Relaxed crystal structures

Rb2CuFeF6 (I4/mmm), relaxed in r2SCAN+U:
{"group": "I4/mmm", "cell": {"a": 6.029, "c": 8.035}, "sites": [["Rb", "4d", 0, 0.5, 0.25], ["Cu", "2a", 0, 0, 0], ["Fe", "2b", 0, 0, 0.5], ["F", "4e", 0, 0, 0.2515], ["F", "8h", 0.2703, 0.2703, 0]]}

MnFeF6 (I4/mmm), relaxed in r2SCAN+U:
{"group": "I4/mmm", "cell": {"a": 5.406, "c": 7.884}, "sites": [["Fe", "2a", 0, 0, 0], ["Mn", "2b", 0, 0, 0.5], ["F", "4e", 0, 0, 0.2377], ["F", "8h", 0.256, 0.256, 0]]}

Rb2FeCrF6 (I4/mmm), relaxed in r2SCAN+U:
{"group": "I4/mmm", "cell": {"a": 5.853, "c": 8.812}, "sites": [["Rb", "4d", 0, 0.5, 0.25], ["Fe", "2a", 0, 0, 0], ["Cr", "2b", 0, 0, 0.5], ["F", "4e", 0, 0, 0.2232], ["F", "8h", 0.2596, 0.2596, 0]]}
